Relaxed structures: HfCl2Br2

In HfCl2Br2, a fraction x of the Hf atoms was replaced by Zr. Every composition used one cell of 10 atoms with 2 of these sites, and the atoms and the lattice relaxed.

HfCl2Br2 (P2/c), relaxed in r2SCAN+D3(BJ) (VASP) (doubtful: two programs disagree under rev-vdW-DF2):
{"group": "P2/c", "cell": {"a": 6.299, "b": 7.92, "c": 6.167, "beta": 103.65}, "sites": [["Br", "4g", 0.2618, 0.3529, 0.4689], ["Cl", "4g", 0.2221, 0.0989, 0.9764], ["Hf", "2e", 0, 0.1523, 0.25]]}

HfCl2Br2 (P2/c), relaxed in rev-vdW-DF2 (VASP) (doubtful: two programs disagree under rev-vdW-DF2):
{"group": "P2/c", "cell": {"a": 6.255, "b": 7.923, "c": 6.148, "beta": 103.16}, "sites": [["Br", "4g", 0.2627, 0.3546, 0.471], ["Cl", "4g", 0.2251, 0.0991, 0.974], ["Hf", "2e", 0, 0.1532, 0.25]]}

HfCl2Br2 (P2/c), relaxed in BEEF-vdW (VASP):
{"group": "P2/c", "cell": {"a": 6.553, "b": 8.348, "c": 6.305, "beta": 103.21}, "sites": [["Br", "4g", 0.2547, 0.341, 0.4608], ["Cl", "4g", 0.2142, 0.0941, 0.9784], ["Hf", "2e", 0, 0.1488, 0.25]]}

HfCl2Br2 (P2/c), relaxed in HSE06+D3(BJ) (VASP):
{"group": "P2/c", "cell": {"a": 6.215, "b": 7.824, "c": 6.117, "beta": 103.67}, "sites": [["Br", "4g", 0.2634, 0.3554, 0.4718], ["Cl", "4g", 0.225, 0.0997, 0.9759], ["Hf", "2e", 0, 0.1535, 0.25]]}

HfCl2Br2 (P2/c), relaxed in LDA (SIESTA):
{"group": "P2/c", "cell": {"a": 6.046, "b": 7.658, "c": 5.979, "beta": 103.15}, "sites": [["Br", "4g", 0.2667, 0.3603, 0.4777], ["Cl", "4g", 0.2311, 0.1014, 0.9714], ["Hf", "2e", 0, 0.1553, 0.25]]}

HfZrCl4Br4 (P2), relaxed in r2SCAN+D3(BJ) (VASP) (doubtful: two programs disagree under rev-vdW-DF2):
{"group": "P2", "cell": {"a": 6.194, "b": 7.936, "c": 6.31, "beta": 103.7}, "sites": [["Br", "2e", 0.2199, 0.6447, 0.2655], ["Br", "2e", 0.2796, 0.3534, 0.7401], ["Cl", "2e", 0.2291, 0.1006, 0.2228], ["Cl", "2e", 0.276, 0.9023, 0.7765], ["Hf", "1c", 0.5, 0.1527, 0], ["Zr", "1a", 0, 0.8453, 0]]}

HfZrCl4Br4 (P2), relaxed in rev-vdW-DF2 (VASP) (doubtful: two programs disagree under rev-vdW-DF2):
{"group": "P2", "cell": {"a": 6.169, "b": 7.94, "c": 6.264, "beta": 103.13}, "sites": [["Br", "2e", 0.2217, 0.6435, 0.2654], ["Br", "2e", 0.2781, 0.3549, 0.739], ["Cl", "2e", 0.226, 0.1005, 0.2257], ["Cl", "2e", 0.2782, 0.902, 0.7737], ["Hf", "1c", 0.5, 0.1533, 0], ["Zr", "1a", 0, 0.8448, 0]]}

HfZrCl4Br4 (P2), relaxed in BEEF-vdW (VASP):
{"group": "P2", "cell": {"a": 6.333, "b": 8.367, "c": 6.568, "beta": 103.38}, "sites": [["Br", "2e", 0.2112, 0.6571, 0.2576], ["Br", "2e", 0.2873, 0.3414, 0.7469], ["Cl", "2e", 0.2318, 0.0954, 0.2149], ["Cl", "2e", 0.2731, 0.907, 0.7849], ["Hf", "1c", 0.5, 0.1491, 0], ["Zr", "1a", 0, 0.8494, 0]]}

HfZrCl4Br4 (P2), relaxed in HSE06+D3(BJ) (VASP):
{"group": "P2", "cell": {"a": 6.136, "b": 7.839, "c": 6.222, "beta": 103.64}, "sites": [["Br", "2e", 0.2227, 0.6426, 0.2661], ["Br", "2e", 0.2769, 0.3559, 0.7385], ["Cl", "2e", 0.2279, 0.101, 0.2258], ["Cl", "2e", 0.2764, 0.9014, 0.7737], ["Hf", "1c", 0.5, 0.1538, 0], ["Zr", "1a", 0, 0.8443, 0]]}

HfZrCl4Br4 (P2), relaxed in LDA (SIESTA):
{"group": "P2", "cell": {"a": 5.997, "b": 7.677, "c": 6.052, "beta": 102.9}, "sites": [["Br", "2e", 0.2285, 0.6377, 0.2697], ["Br", "2e", 0.2722, 0.3603, 0.7352], ["Cl", "2e", 0.2222, 0.103, 0.2316], ["Cl", "2e", 0.282, 0.8999, 0.7675], ["Hf", "1c", 0.5, 0.1554, 0], ["Zr", "1a", 0, 0.8427, 0]]}

ZrCl2Br2 (P2/c), relaxed in r2SCAN+D3(BJ) (VASP):
{"group": "P2/c", "cell": {"a": 6.32, "b": 7.958, "c": 6.218, "beta": 103.83}, "sites": [["Br", "4g", 0.2634, 0.3557, 0.4721], ["Cl", "4g", 0.2245, 0.0992, 0.9773], ["Zr", "2e", 0, 0.155, 0.25]]}

ZrCl2Br2 (P2/c), relaxed in rev-vdW-DF2 (VASP):
{"group": "P2/c", "cell": {"a": 6.276, "b": 7.96, "c": 6.19, "beta": 103.24}, "sites": [["Br", "4g", 0.2636, 0.3567, 0.4735], ["Cl", "4g", 0.227, 0.0993, 0.9745], ["Zr", "2e", 0, 0.1554, 0.25]]}

ZrCl2Br2 (P2/c), relaxed in BEEF-vdW (VASP):
{"group": "P2/c", "cell": {"a": 6.578, "b": 8.394, "c": 6.358, "beta": 103.44}, "sites": [["Br", "4g", 0.2559, 0.3432, 0.463], ["Cl", "4g", 0.2161, 0.0942, 0.9801], ["Zr", "2e", 0, 0.151, 0.25]]}

ZrCl2Br2 (P2/c), relaxed in HSE06+D3(BJ) (VASP):
{"group": "P2/c", "cell": {"a": 6.23, "b": 7.859, "c": 6.154, "beta": 103.74}, "sites": [["Br", "4g", 0.2642, 0.3577, 0.4749], ["Cl", "4g", 0.2273, 0.0998, 0.9763], ["Zr", "2e", 0, 0.1559, 0.25]]}
